Relaxed structures from a DFT study of SiH3(NMe2) adsorbed on amorphous HfO2 with 6.7 F per nm²

They can include metastable forms and reference structures, such as a clean host or a free molecule. Learned potentials proposed many of the starting structures, and made any amorphous part.

A slab (C2F8H15Hf28NO55Si), relaxed in r2SCAN+rVV10 with the first 49 atoms held:
110
Lattice="11.0452 0 0 -0.3012 10.8186 0 0 0 34" pbc="T T F"
H 3.936 6.808 5
O 4.146 7.473 5.655
H 0.503 1.544 6.021
H 2.618 3.776 6.006
O 1.034 0.885 6.479
O 1.971 3.436 6.627
H 6.892 8.544 6.691
O 1.544 9.102 6.869
O 9.528 8.735 7.066
Hf 3.057 7.979 7.209
H 4.377 10.627 7.22
O 2.018 6.307 7.3
O 4.565 9.685 7.311
O 6.901 8.257 7.61
Hf -0.088 9.996 7.559
O 10.165 4.413 7.75
Hf 2.333 1.742 7.914
O 4.261 1.958 7.916
Hf 1.026 4.792 7.981
H 6.879 6.044 7.958
O 9.872 0.572 8.287
O 6.962 5.309 8.578
O 7.571 2.533 8.751
Hf 8.725 8.243 8.782
O 1.72 0.124 8.932
Hf 5.617 9.168 9.042
O 1.548 3.061 9.13
Hf 8.717 4.309 9.109
O 3.958 7.954 9.117
Hf 5.618 2.347 9.356
O 9.403 6.454 9.389
O 10.53 9.066 9.431
O 5.564 0.263 9.567
Hf 8.797 1.012 9.78
O 7.66 9.826 9.836
O 0.983 5.385 9.872
O 5.046 4.194 9.951
O 6.887 7.56 9.973
O 9.74 2.813 10.215
Hf 6.206 5.764 10.69
O 1.466 8.172 10.661
Hf 0.733 10.249 10.7
Hf -0.152 6.857 10.828
Hf 0.517 3.438 10.92
O 7.726 4.499 10.956
O 4.279 2.079 11.061
O 6.846 1.814 11.203
Hf 3.387 7.977 11.179
O 5.192 9.052 11.168
O 9.96 0.182 11.257
O 0.991 1.501 11.338
O 4.191 6.15 11.365
O 10.289 5.05 11.607
O 2.796 10.207 11.589
Hf 5.136 0.302 11.668
Hf 7.384 8.715 11.734
Hf 4.031 3.961 11.806
O 9.413 8.122 11.799
O 2.047 4.128 12.166
O 6.862 6.84 12.39
O 6.671 10.44 12.524
Hf 7.376 3.163 12.626
O 5.771 4.371 12.668
O 0.437 9.9 12.715
O 0.399 6.866 12.927
Hf 10.755 1.081 12.977
O -0.043 3.163 13.221
O 2.968 8.108 13.232
O 8.821 1.799 13.309
O 3.777 2.778 13.543
O 4.451 0.142 13.614
Hf 10.287 5.136 13.587
Hf 10.142 8.615 13.745
O 8.299 4.742 13.756
Hf 2.224 10.125 13.759
O 7.91 8.681 13.887
O 1.535 1.212 14.008
Hf 1.901 3.334 14.101
Hf 7.89 0.193 14.175
O 6.449 1.821 14.182
Hf 7.508 6.624 14.241
O 9.594 10.525 14.318
O 3.303 5.25 14.354
Hf 1.89 6.875 14.394
O 9.495 6.827 14.617
F 5.491 7.2 14.732
O 0.836 5.04 14.835
O 0.952 8.633 14.862
Hf 4.593 1.671 14.97
F 3.214 0.051 15.645
F 5.186 3.659 15.663
Hf 4.624 5.604 15.744
F 2.803 2.75 15.86
F 6.773 5.649 15.931
F 7.051 10.677 16.017
F 3.16 7.124 16.057
H 4.971 9.457 16.334
H 7.148 1.64 17.178
N 5.059 1.227 17.296
F 4.254 5.319 17.594
Si 4.84 10.244 17.571
H 6.132 3.003 17.697
H 2.996 1.3 17.839
C 6.289 1.929 17.773
H 3.88 2.825 18.049
C 3.938 1.742 18.149
H 3.583 9.875 18.254
H 5.98 10.003 18.485
H 6.484 1.679 18.82
H 4.128 1.496 19.199

A slab (C2F8H15Hf28NO55Si), relaxed in r2SCAN+rVV10 with the first 49 atoms held:
110
Lattice="11.0452 0 0 -0.3012 10.8186 0 0 0 34" pbc="T T F"
H 3.936 6.808 5
O 4.146 7.473 5.655
H 0.503 1.544 6.021
H 2.618 3.776 6.006
O 1.034 0.885 6.479
O 1.971 3.436 6.627
H 6.892 8.544 6.691
O 1.544 9.102 6.869
O 9.528 8.735 7.066
Hf 3.057 7.979 7.209
H 4.377 10.627 7.22
O 2.018 6.307 7.3
O 4.565 9.685 7.311
O 6.901 8.257 7.61
Hf -0.088 9.996 7.559
O 10.165 4.413 7.75
Hf 2.333 1.742 7.914
O 4.261 1.958 7.916
Hf 1.026 4.792 7.981
H 6.879 6.044 7.958
O 9.872 0.572 8.287
O 6.962 5.309 8.578
O 7.571 2.533 8.751
Hf 8.725 8.243 8.782
O 1.72 0.124 8.932
Hf 5.617 9.168 9.042
O 1.548 3.061 9.13
Hf 8.717 4.309 9.109
O 3.958 7.954 9.117
Hf 5.618 2.347 9.356
O 9.403 6.454 9.389
O 10.53 9.066 9.431
O 5.564 0.263 9.567
Hf 8.797 1.012 9.78
O 7.66 9.826 9.836
O 0.983 5.385 9.872
O 5.046 4.194 9.951
O 6.887 7.56 9.973
O 9.74 2.813 10.215
Hf 6.206 5.764 10.69
O 1.466 8.172 10.661
Hf 0.733 10.249 10.7
Hf -0.152 6.857 10.828
Hf 0.517 3.438 10.92
O 7.726 4.499 10.956
O 4.279 2.079 11.061
O 6.846 1.814 11.203
Hf 3.387 7.977 11.179
O 5.192 9.052 11.168
O 9.934 0.185 11.269
O 0.972 1.49 11.34
O 4.181 6.144 11.36
Hf 5.192 0.32 11.649
O 10.295 5.043 11.607
O 2.76 10.173 11.572
Hf 4.037 3.959 11.808
O 9.394 8.114 11.822
Hf 7.376 8.73 11.769
O 2.054 4.104 12.182
O 6.84 6.854 12.393
Hf 7.384 3.186 12.61
O 6.695 10.467 12.594
O 5.774 4.403 12.656
O 0.401 9.88 12.724
O 0.397 6.844 12.937
Hf 10.726 1.054 12.982
O -0.036 3.14 13.215
O 2.969 8.079 13.24
O 8.804 1.803 13.352
O 4.392 0.17 13.507
O 3.802 2.754 13.545
Hf 10.296 5.118 13.593
O 8.305 4.742 13.722
Hf 2.215 10.101 13.73
Hf 10.11 8.595 13.765
O 7.876 8.634 13.949
O 1.545 1.169 13.99
O 6.427 1.959 14.068
Hf 1.915 3.293 14.111
Hf 7.486 6.595 14.238
Hf 7.801 0.305 14.299
O 9.519 10.504 14.329
O 3.303 5.173 14.396
Hf 1.896 6.851 14.406
O 9.486 6.794 14.633
O 0.843 5.002 14.849
F 5.485 7.129 14.808
Hf 4.607 1.588 14.909
O 0.935 8.598 14.871
F 6.166 0.002 15.57
F 3.022 10.805 15.624
H 10.989 1.831 15.77
F 5.146 3.519 15.835
H 9.3 3.613 15.843
Hf 4.625 5.509 15.789
F 2.834 2.6 15.863
F 6.773 5.508 15.897
F 3.156 7.053 16.069
Si 9.831 2.396 16.495
N 8.511 1.201 16.551
H 7.045 2.716 16.781
H 9.535 10.38 16.799
H 7.84 10.055 17.245
C 7.415 1.846 17.322
C 8.645 10.795 17.272
H 6.606 1.131 17.47
F 4.276 5.333 17.651
H 10.222 2.697 17.895
H 9.165 0.196 18.323
H 7.767 2.164 18.311

A slab (C2F8H15Hf28NO55Si), relaxed in r2SCAN+rVV10 with the first 49 atoms held:
110
Lattice="11.0452 0 0 -0.3012 10.8186 0 0 0 34" pbc="T T F"
H 3.936 6.808 5
O 4.146 7.473 5.655
H 0.503 1.544 6.021
H 2.618 3.776 6.006
O 1.034 0.885 6.479
O 1.971 3.436 6.627
H 6.892 8.544 6.691
O 1.544 9.102 6.869
O 9.528 8.735 7.066
Hf 3.057 7.979 7.209
H 4.377 10.627 7.22
O 2.018 6.307 7.3
O 4.565 9.685 7.311
O 6.901 8.257 7.61
Hf -0.088 9.996 7.559
O 10.165 4.413 7.75
Hf 2.333 1.742 7.914
O 4.261 1.958 7.916
Hf 1.026 4.792 7.981
H 6.879 6.044 7.958
O 9.872 0.572 8.287
O 6.962 5.309 8.578
O 7.571 2.533 8.751
Hf 8.725 8.243 8.782
O 1.72 0.124 8.932
Hf 5.617 9.168 9.042
O 1.548 3.061 9.13
Hf 8.717 4.309 9.109
O 3.958 7.954 9.117
Hf 5.618 2.347 9.356
O 9.403 6.454 9.389
O 10.53 9.066 9.431
O 5.564 0.263 9.567
Hf 8.797 1.012 9.78
O 7.66 9.826 9.836
O 0.983 5.385 9.872
O 5.046 4.194 9.951
O 6.887 7.56 9.973
O 9.74 2.813 10.215
Hf 6.206 5.764 10.69
O 1.466 8.172 10.661
Hf 0.733 10.249 10.7
Hf -0.152 6.857 10.828
Hf 0.517 3.438 10.92
O 7.726 4.499 10.956
O 4.279 2.079 11.061
O 6.846 1.814 11.203
Hf 3.387 7.977 11.179
O 5.192 9.052 11.168
O 9.964 0.184 11.218
O 0.987 1.487 11.343
O 4.185 6.139 11.357
O 10.276 5.048 11.578
O 2.777 10.177 11.57
Hf 5.195 0.321 11.666
Hf 7.416 8.706 11.706
Hf 4.039 3.954 11.831
O 9.362 8.141 11.904
O 2.049 4.116 12.172
O 6.842 6.918 12.463
Hf 7.372 3.163 12.628
O 6.731 10.391 12.589
O 5.785 4.434 12.665
O 0.434 9.853 12.725
O 0.447 6.827 12.928
Hf 10.689 1.032 12.954
O -0.067 3.119 13.163
O 3.031 8.053 13.226
O 8.774 1.79 13.413
O 4.43 0.083 13.54
O 3.757 2.704 13.534
Hf 10.276 5.107 13.55
Hf 2.244 10.06 13.71
O 8.322 4.621 13.801
Hf 10.272 8.588 13.938
O 1.467 1.138 14.019
O 6.328 1.927 13.952
Hf 1.865 3.239 14.085
O 9.394 10.406 14.083
Hf 7.692 0.297 14.289
Hf 7.387 6.426 14.327
Hf 1.985 6.748 14.343
O 3.313 5.085 14.383
O 9.372 6.791 14.37
O 7.477 8.695 14.501
O 0.817 4.976 14.808
Hf 4.544 1.55 14.948
O 1.083 8.56 14.857
F 5.387 6.949 14.972
F 2.957 10.794 15.621
F 6.615 5.088 15.741
F 6.088 0.322 15.759
F 2.72 2.596 15.855
Hf 4.552 5.317 15.895
F 5.039 3.3 16.022
F 3.042 6.865 16.13
Si 7.905 8.766 16.122
H 7.968 10.381 16.065
H 7.76 7.166 16.195
N 9.697 8.712 16.328
H 10.05 10.809 16.369
H 9.814 6.62 16.705
H 0.349 9.805 16.926
C 10.31 9.919 16.936
H 0.246 7.542 17.059
C 10.2 7.553 17.103
H 7.017 8.877 17.311
F 4.221 5.233 17.762
H 9.976 10.046 17.971
H 9.906 7.636 18.155
